Relaxed structures: Ca(OH)2 on WTe2

In the stack, the two sheets are strained by up to about 3% to share a cell.

The stack (Ca7H14O14Te14W7), relaxed in r2SCAN+rVV10:
56
Lattice="9.4244 0 0 4.7122 8.1617 0 0 0 24.4226" pbc="T T F"
Te 4.039 0.777 7.007
Te 10.098 1.943 7.007
Te 6.732 3.109 7.007
Te 3.366 4.275 7.007
Te 9.424 5.441 7.007
Te 6.058 6.607 7.007
Te 12.117 7.773 7.007
W 0 0 8.8
W 6.058 1.166 8.799
W 2.694 2.332 8.799
W 8.751 3.497 8.798
W 5.386 4.663 8.799
W 11.444 5.83 8.798
W 8.077 6.997 8.799
Te 4.038 0.778 10.595
Te 10.1 1.943 10.59
Te 6.733 3.107 10.594
Te 3.367 4.278 10.59
Te 9.423 5.44 10.582
Te 6.058 6.607 10.596
Te 12.116 7.773 10.594
H 5.695 0.947 13.212
H 9.063 2.113 13.215
H 3.003 3.281 13.215
H 6.369 4.444 13.213
H 9.734 5.611 13.22
H 13.099 6.778 13.213
H 7.042 7.943 13.213
O 5.698 0.947 14.175
O 9.057 2.114 14.178
O 3.001 3.275 14.178
O 6.368 4.448 14.176
O 9.736 5.612 14.182
O 13.102 6.775 14.176
O 7.041 7.944 14.175
Ca 0.309 0.17 15.319
Ca 3.676 1.336 15.319
Ca 7.042 2.502 15.319
Ca 10.408 3.668 15.319
Ca 4.349 4.833 15.319
Ca 7.715 6 15.32
Ca 11.081 7.165 15.319
O 7.715 0.559 16.464
O 1.657 1.724 16.464
O 5.022 2.89 16.464
O 8.388 4.056 16.464
O 11.755 5.223 16.464
O 5.695 6.389 16.464
O 9.061 7.555 16.464
H 7.715 0.559 17.426
H 1.656 1.725 17.426
H 5.022 2.891 17.426
H 8.388 4.057 17.426
H 11.754 5.222 17.426
H 5.695 6.388 17.426
H 9.061 7.554 17.426
